Relaxed surfaces of Hf4ZrN5 (R3m)

Miller indices refer to the conventional cell with roughly a = 3.2 Å, c = 40.0 Å. A slab's termination, or an adsorbate's site, needn't be the most stable one. Unless it was free, the lattice is the bulk crystal's, which may come from another functional.

A (01-12) slab (16 Hf, 20 N and 4 Zr atoms), relaxed in r2SCAN with the first 16 atoms held:
40
Lattice="3.1836 0 0 0 13.4815 0 0 0 27.5667" pbc="T T F"
Hf 1.592 7.09 11.69
Zr 0 1.674 11.873
N 0 5.649 12.42
Hf 1.592 12.361 12.416
Hf 0 9.594 12.963
Hf 1.592 4.208 13.149
N 0 13.475 13.497
N 1.592 8.084 13.682
N 0 2.851 13.89
N 1.592 10.858 14.064
Hf 0 6.714 14.422
Zr 1.592 1.298 14.604
Hf 0 11.985 15.147
N 1.592 5.273 15.151
Hf 1.592 9.218 15.694
Hf 0 3.832 15.88
Hf 0 10.269 7.751
N 1.592 8.79 8.207
N 1.592 11.614 8.584
Hf 0 7.471 9.056
N 1.592 5.991 9.627
Hf 0 12.646 9.745
Hf 1.592 9.947 10.278
Hf 0 4.688 10.507
N 1.592 0.33 10.747
N 0 8.466 10.948
N 1.592 3.268 11.152
N 0 11.246 11.32
N 1.592 13.085 16.254
N 0 7.671 16.413
N 1.592 2.473 16.646
N 0 10.524 16.803
Hf 1.592 6.242 17.059
Zr 0 0.941 17.306
Hf 1.592 11.7 17.833
N 0 4.926 17.937
Hf 1.592 3.433 18.539
N 0 12.719 18.97
N 0 2.136 19.362
Zr 1.592 0.61 19.859

A (01-15) slab (16 Hf, 20 N and 4 Zr atoms), relaxed in r2SCAN with the first 18 atoms held:
40
Lattice="3.1836 0 0 1.5918 14.124 0 0 0 26.703" pbc="T T F"
N 1.592 3.06 11.419
N 1.592 8.75 11.433
N 3.184 11.427 11.382
Hf 3.184 1.505 11.856
N 1.592 0.03 12.32
Hf 1.592 6.825 12.714
Hf 3.184 9.646 12.713
Zr 1.592 12.493 12.72
N 3.184 5.204 13.128
Hf 1.592 3.717 13.589
N 3.184 2.163 14.026
N 3.184 7.853 14.04
N 1.592 10.53 13.989
Hf 1.592 0.608 14.463
N 1.592 13.257 14.927
Hf 3.184 5.928 15.321
Hf 1.592 8.749 15.32
Zr 3.184 11.596 15.328
Hf 1.592 8.479 7.73
N 3.184 6.935 7.887
Hf 1.592 5.521 8.488
N 3.184 3.955 8.779
N 3.184 9.611 8.813
Hf 1.592 2.46 9.353
N 3.184 0.963 9.629
Hf 1.592 10.567 10.041
Hf 3.184 7.702 10.161
Zr 3.184 13.48 10.187
N 1.592 6.081 10.532
Hf 3.184 4.591 11.02
N 1.592 4.259 15.737
Hf 3.184 2.754 16.085
N 1.592 7.009 16.615
N 3.184 9.654 16.603
N 1.592 1.258 16.674
Hf 1.592 13.791 16.997
N 3.184 12.397 17.613
Zr 1.592 10.76 17.854
Hf 3.184 8.044 17.957
N 1.592 8.927 18.915

A (10-11) slab (16 Hf, 20 N and 4 Zr atoms), relaxed in r2SCAN with the first 18 atoms held:
40
Lattice="3.1836 0 0 -1.5918 13.3872 0 0 0 28.2858" pbc="T T F"
Hf 1.592 0.197 11.901
Hf 0 8.275 12.266
N 0 4.385 12.534
N 0 1.508 12.732
Hf 1.592 10.986 13.001
N 1.592 7.014 13.274
Zr 1.592 3.011 13.55
N 0 12.449 13.822
N 0 9.655 14.014
Hf 0 5.752 14.282
Hf 0 0.386 14.652
Hf 1.592 8.464 15.017
N 1.592 4.574 15.285
N 1.592 1.697 15.483
Hf 0 11.175 15.752
N 0 7.203 16.025
Zr 0 3.2 16.3
N 1.592 12.638 16.572
Hf 1.592 10.587 7.748
N 0 12.063 8.302
N 0 9.234 8.481
Hf 1.592 13.331 9.228
Hf 1.592 8.132 9.586
N 1.591 1.303 9.906
Hf 0 10.778 10.294
N 0 6.838 10.483
Zr 0 2.731 10.841
N 1.592 12.262 11.057
N 1.592 9.455 11.26
Hf 1.592 5.567 11.435
N 1.592 9.8 16.798
Hf 1.592 5.929 17.015
Hf 1.592 0.649 17.333
Hf 0 8.547 17.688
N 0 4.733 18.037
N 0 1.829 18.297
N 1.592 7.427 18.763
Zr 1.592 3.389 18.95
Hf 0 5.964 19.758
N 1.592 4.9 20.466

A (01-18) slab (20 Hf, 25 N and 5 Zr atoms), relaxed in r2SCAN with the first 18 atoms held:
50
Lattice="3.1836 0 0 0 15.2455 0 0 0 27.4841" pbc="T T F"
Hf 1.592 0.729 11.508
N 0 14.442 11.714
Zr 1.592 12.737 11.824
N 0 7.94 12.331
N 1.592 10.586 12.738
Hf 0 5.824 13.264
N 1.592 4.157 13.395
Hf 0 2.613 13.594
Hf 1.592 8.604 13.745
N 1.592 1.007 13.759
Hf 0 14.645 13.924
N 1.592 13.113 14.129
Zr 0 11.408 14.24
N 1.592 6.61 14.746
N 0 9.257 15.154
Hf 1.592 4.495 15.679
N 0 2.827 15.81
Hf 1.592 1.283 16.01
N 0 10.336 7.733
N 1.592 6.84 8.486
Hf 0 8.47 8.574
Hf 1.592 11.212 8.723
Hf 0 5.35 8.849
N 1.592 3.735 8.899
N 1.592 0.596 9.184
Hf 0 2.101 9.205
Zr 0 14.173 9.49
N 1.592 9.282 9.925
N 0 11.941 10.308
Hf 1.592 7.147 10.902
N 0 5.491 10.954
Hf 1.592 3.956 11.199
N 0 2.354 11.35
Hf 0 10.012 11.307
Hf 0 7.218 16.203
N 0 14.905 16.169
Hf 1.592 13.308 16.325
Zr 1.592 10.085 16.614
N 0 11.781 16.592
N 0 5.261 17.159
N 1.592 7.907 17.575
Hf 0 3.072 18
N 1.592 1.471 18.331
Hf 0 15.183 18.311
N 1.592 13.549 18.616
Hf 0 11.916 18.692
Hf 1.592 5.984 18.774
Zr 0 8.743 18.969
N 1.592 10.452 19.023
N 0 6.827 19.772
